Relaxed surfaces of Pd3Ge4 (R-3m)

Miller indices refer to the conventional cell with roughly a = 3.9 Å, c = 27.0 Å. A slab's termination, or an adsorbate's site, needn't be the most stable one. Unless it was free, the lattice is the bulk crystal's, which may come from another functional.

A (10-11) slab (16 Ge and 12 Pd atoms), relaxed in PBEsol:
28
Lattice="3.9279 0 0 -1.9639 9.0474 0 0 0 26.9728" pbc="T T F"
Ge 0 5.13 7.595
Ge 1.964 1.069 7.713
Pd 0 2.636 8.202
Pd 1.964 6.363 8.688
Pd 0 0.053 8.965
Ge 1.964 3.868 9.06
Ge 0 7.684 9.656
Ge 0 1.787 10.677
Ge 1.964 5.729 11.101
Pd 1.964 3.158 11.554
Pd 1.964 0.45 11.676
Pd 0 6.883 12.155
Ge 0 4.317 12.49
Ge 1.964 8.475 13.077
Ge 1.964 1.852 13.896
Ge 0 6.009 14.482
Pd 0 3.444 14.818
Pd 0 0.829 15.297
Pd 1.964 7.168 15.419
Ge 1.964 4.597 15.872
Ge 0 8.539 16.296
Ge 0 2.642 17.317
Ge 1.964 6.458 17.913
Pd 1.964 1.226 18.008
Pd 1.964 3.963 18.284
Pd 0 7.69 18.771
Ge 0 0.21 19.259
Ge 0 5.196 19.378

A (10-14) slab (16 Ge and 12 Pd atoms), relaxed in PBEsol with the first 10 atoms held:
28
Lattice="3.9279 0 0 0 10.0569 0 0 0 26.5582" pbc="T T F"
Ge 1.964 3.816 11.103
Pd 0 0 11.761
Ge 1.964 6.241 12.419
Pd 0 7.678 12.963
Ge 0 2.157 13.212
Ge 1.964 9.434 13.346
Pd 1.964 3.913 13.595
Ge 0 5.35 14.14
Pd 1.964 1.534 14.797
Ge 0 7.775 15.455
Ge 0 2.917 7.561
Ge 0 10.045 7.916
Pd 1.964 1.508 8.201
Pd 1.964 8.833 9.04
Ge 0 4.778 9.252
Pd 1.964 6.192 9.941
Pd 0 2.38 10.273
Ge 0 7.831 10.297
Ge 1.964 0.77 10.509
Ge 0 0.764 16.049
Ge 1.964 3.76 16.261
Pd 1.964 9.211 16.286
Pd 0 5.399 16.617
Ge 1.964 6.813 17.306
Pd 0 2.758 17.518
Pd 0 0.027 18.357
Ge 1.964 1.546 18.643
Ge 1.964 8.674 18.997

A (10-17) slab (40 Ge and 30 Pd atoms), relaxed in PBEsol with the first 28 atoms held:
70
Lattice="7.8558 0 0 -1.9639 11.982 0 0 0 27.0214" pbc="T T F"
Ge 1.964 10.711 11.291
Ge 5.892 10.711 11.291
Ge 0 2.053 11.379
Ge 3.928 2.053 11.379
Pd 1.964 0.257 11.454
Pd 5.892 0.257 11.454
Pd 0 4.507 12.237
Pd 3.928 4.507 12.237
Pd 1.964 8.757 13.019
Pd 5.892 8.757 13.019
Ge 0 6.961 13.094
Ge 3.928 6.961 13.094
Ge 0 10.284 13.182
Ge 3.928 10.284 13.182
Ge 1.964 0.982 13.84
Ge 5.892 0.982 13.84
Ge 1.964 4.306 13.928
Ge 5.892 4.306 13.928
Pd 0 2.51 14.002
Pd 3.928 2.51 14.002
Pd 1.964 6.76 14.785
Pd 5.892 6.76 14.785
Ge 1.964 9.214 15.642
Ge 5.892 9.214 15.642
Pd 0 11.01 15.567
Pd 3.928 11.01 15.567
Ge 0 0.556 15.73
Ge 3.928 0.556 15.73
Ge 3.924 6.068 7.473
Ge -0.014 6.264 7.472
Ge 0.002 3.176 8.297
Ge 3.919 3.38 8.325
Pd 1.854 4.871 8.348
Pd 5.988 4.852 8.339
Pd 0.008 0.759 8.36
Ge 3.92 8.368 8.577
Ge -0.012 8.475 8.628
Pd 1.989 9.969 8.932
Ge 0.098 11.612 8.906
Ge 3.817 11.659 8.894
Pd 5.842 9.978 8.959
Pd 5.81 2.246 9.588
Pd 2.041 2.258 9.604
Pd 3.926 6.273 10.142
Pd -0.013 6.346 10.172
Ge 1.981 7.876 10.56
Ge 5.859 7.897 10.569
Ge 1.963 4.621 10.74
Ge 5.891 4.615 10.734
Ge 0.001 6.645 16.281
Ge 3.929 6.652 16.288
Ge -0.017 3.391 16.462
Ge 3.961 3.37 16.453
Pd 1.977 4.921 16.849
Pd 5.893 4.994 16.879
Pd -0.077 9.008 17.417
Pd 4.01 9.02 17.433
Pd -0.025 1.298 18.089
Pd 3.977 1.288 18.062
Ge -0.098 11.636 18.115
Ge 4.039 11.59 18.128
Ge 1.976 2.791 18.393
Ge 5.9 2.898 18.445
Pd 0.11 6.396 18.673
Pd 3.831 6.414 18.683
Ge 5.901 7.886 18.696
Ge 1.962 8.09 18.724
Pd 1.956 10.508 18.661
Ge 1.978 5.002 19.549
Ge 5.896 5.199 19.549

A (01-12) slab (32 Ge and 24 Pd atoms), relaxed in PBEsol with the first 20 atoms held:
56
Lattice="7.8558 0 0 0 9.2581 0 0 0 27.6073" pbc="T T F"
Pd 0 0.918 11.879
Pd 3.928 0.918 11.879
Ge 1.964 6.082 12.014
Ge 5.892 6.082 12.014
Ge 0 3.447 12.518
Ge 3.928 3.447 12.518
Ge 1.964 1.645 13.232
Ge 5.892 1.645 13.232
Ge 0 8.268 13.736
Ge 3.928 8.268 13.736
Pd 1.964 4.174 13.871
Pd 5.892 4.174 13.871
Pd 1.964 6.758 14.524
Pd 5.892 6.758 14.524
Pd 1.964 0.085 15.177
Pd 5.892 0.085 15.177
Ge 0 5.249 15.312
Ge 3.928 5.249 15.312
Ge 1.964 2.614 15.816
Ge 5.892 2.614 15.816
Ge 3.929 0.485 7.601
Ge 0.001 0.615 7.63
Pd 1.917 8.272 8.237
Pd 5.941 8.273 8.237
Pd 1.996 1.709 8.683
Pd 5.862 1.71 8.682
Ge 0.001 6.814 8.824
Ge 3.929 6.922 8.843
Ge 1.969 4.309 8.934
Ge 5.889 4.31 8.932
Ge 0.001 2.534 9.929
Ge 3.929 2.569 9.96
Pd 0.001 4.981 10.515
Pd 3.93 5.021 10.492
Ge 1.968 9.083 10.565
Ge 5.887 9.083 10.564
Pd 0 7.552 11.312
Pd 3.928 7.556 11.351
Ge 3.927 0.995 16.564
Ge 0 0.662 16.678
Pd 3.928 3.509 17.06
Ge 1.93 7.513 17.087
Ge 5.93 7.501 17.082
Pd 0 3.117 17.309
Pd 0.004 5.815 17.66
Pd 3.924 6.093 17.707
Ge 1.995 4.49 18.44
Ge 5.862 4.495 18.439
Pd 3.946 8.697 18.367
Pd 7.849 8.278 18.624
Pd 2.362 2.002 18.723
Pd 5.496 2.008 18.726
Ge 0.001 1.491 19.373
Ge 2 8.826 19.951
Ge 5.87 8.849 19.981
Ge 3.927 1.257 20.512
